Relaxed structures: Ge/Si0.3125Ge0.6875 on Si0.03125Ge0.96875(110)

Each layer is strained to the substrate's lattice, and an alloy is one quasirandom cell.

Bulk Si0.3125Ge0.6875, strained in its (110) plane (22 Ge and 10 Si atoms), relaxed in r2SCAN+rVV10:
32
Lattice="7.9804 0 0 0 11.286 0 0 0 7.8453" pbc="T T T"
Ge 1.964 4.268 0.985
Ge 6.018 4.262 0.99
Ge 3.999 5.658 0.989
Si 7.973 5.665 0.985
Si 1.991 9.908 1.012
Ge 5.989 9.888 0.985
Si 3.964 11.248 0.987
Si 0.026 11.27 1.01
Si 0.001 1.381 2.92
Ge 3.989 1.388 2.915
Ge 6.017 2.778 2.925
Ge 0.003 7.095 2.916
Ge 3.987 7.119 2.941
Si 1.991 8.487 2.906
Ge 1.963 2.803 2.96
Si 5.99 8.481 2.959
Si 1.99 4.231 4.898
Ge 5.99 4.223 4.894
Ge 0.027 5.638 4.898
Ge 3.963 5.632 4.892
Si 5.994 9.836 4.899
Ge 1.986 9.858 4.874
Ge 4.02 11.239 4.9
Ge 7.95 11.261 4.873
Ge 1.991 2.828 6.846
Si 5.993 8.486 6.848
Ge 0.006 1.377 6.887
Ge 3.984 1.382 6.893
Ge 5.99 2.802 6.882
Ge 4.014 7.093 6.862
Ge 7.956 7.071 6.89
Ge 1.987 8.491 6.903

A superlattice of the two layers (108 Ge and 20 Si atoms), relaxed in r2SCAN:
128
Lattice="7.9804 0 0 0 11.286 0 0 0 31.6832" pbc="T T T"
Ge 1.996 4.24 0.993
Ge 5.983 4.229 1.022
Ge 7.973 5.65 1.01
Ge 3.997 5.654 1.011
Ge 5.984 9.85 0.955
Ge 1.996 9.873 1.008
Ge 3.994 11.281 1.004
Ge 7.977 11.28 0.997
Ge 3.992 1.405 3.005
Ge 7.978 1.405 2.999
Ge 1.995 2.823 2.992
Ge 5.985 2.82 3.016
Ge 3.991 7.053 3.013
Ge 7.979 7.052 3.011
Ge 1.995 8.465 3.009
Ge 5.985 8.468 2.985
Ge 0.001 0.002 5.004
Ge 3.989 0.001 5.007
Ge 1.995 4.227 4.999
Ge 5.985 4.229 5.012
Ge 0 5.642 5.009
Ge 3.99 5.642 5.008
Ge 1.995 9.873 5.009
Ge 5.986 9.875 4.992
Ge 0 1.407 7.008
Ge 3.99 1.407 7.009
Ge 1.995 2.821 7.002
Ge 5.985 2.82 7.009
Ge 0 7.052 7.007
Ge 3.99 7.053 7.005
Ge 1.995 8.466 7.009
Ge 5.986 8.466 6.997
Ge 0 0 9.011
Ge 3.99 -0.001 9.011
Ge 1.995 4.231 9.002
Ge 5.985 4.231 9.005
Ge 0 5.644 9.008
Ge 3.991 5.643 9.003
Ge 1.995 9.871 9.013
Ge 5.986 9.872 9.005
Ge 0 1.412 11.012
Ge 3.991 1.409 11.01
Ge 1.996 2.824 11.003
Ge 5.985 2.825 11.004
Ge 0 7.048 11.011
Ge 3.991 7.048 11.003
Ge 1.996 8.461 11.014
Ge 5.985 8.463 11.009
Ge 0.002 0 13.011
Ge 3.989 0.003 13.012
Ge 1.996 4.224 13.008
Ge 5.985 4.222 13.009
Ge 0.001 5.643 13.015
Ge 3.99 5.647 13.007
Ge 1.994 9.874 13.011
Ge 5.987 9.874 13.01
Ge 0.006 1.377 15.036
Ge 3.985 1.385 15.035
Ge 1.99 2.814 15.01
Ge 5.991 2.802 15.004
Ge 0.006 7.052 15.021
Ge 3.985 7.076 14.994
Ge 1.988 8.499 15.037
Ge 5.993 8.477 15.021
Ge 1.962 4.261 16.984
Ge 6.02 4.263 16.96
Ge 3.992 5.648 16.97
Si 0 5.66 16.968
Si 1.991 9.909 16.997
Ge 5.99 9.912 17.021
Si 0.03 11.274 17.006
Si 3.961 11.252 16.975
Si 0.003 1.384 18.911
Ge 3.988 1.392 18.901
Ge 6.018 2.78 18.901
Ge 0.004 7.096 18.895
Ge 3.986 7.12 18.92
Si 1.991 8.488 18.888
Ge 1.962 2.802 18.959
Si 5.99 8.48 18.962
Si 1.99 4.235 20.887
Ge 5.99 4.226 20.872
Ge 0.028 5.64 20.88
Ge 3.962 5.634 20.874
Si 5.994 9.834 20.896
Ge 1.987 9.859 20.855
Ge 4.022 11.238 20.883
Ge 7.948 11.26 20.858
Ge 1.99 2.83 22.832
Ge 4.015 7.094 22.847
Si 5.993 8.486 22.839
Ge 0.006 1.379 22.87
Ge 3.984 1.384 22.875
Ge 5.99 2.805 22.863
Ge 7.955 7.073 22.873
Ge 1.987 8.492 22.883
Ge 1.963 4.27 24.816
Ge 6.019 4.263 24.819
Ge 3.999 5.659 24.821
Si 7.973 5.666 24.812
Si 1.992 9.911 24.833
Ge 5.988 9.891 24.815
Si 3.963 11.25 24.811
Si 0.027 11.27 24.834
Si 0.001 1.378 26.742
Ge 3.988 1.388 26.738
Ge 0.004 7.102 26.737
Si 1.99 8.493 26.725
Ge 1.961 2.802 26.79
Ge 6.019 2.775 26.753
Ge 3.986 7.126 26.771
Si 5.99 8.484 26.783
Si 1.989 4.238 28.722
Ge 5.991 4.233 28.716
Ge 0.027 5.64 28.715
Ge 3.963 5.63 28.716
Si 5.992 9.836 28.72
Ge 1.987 9.859 28.695
Ge 4.021 11.236 28.719
Ge 7.948 11.261 28.695
Ge 0 1.408 30.684
Ge 3.99 1.405 30.69
Ge 1.995 2.836 30.668
Ge 5.985 2.821 30.709
Ge 4.019 7.071 30.698
Ge 7.951 7.073 30.7
Ge 1.993 8.458 30.697
Si 5.987 8.474 30.657
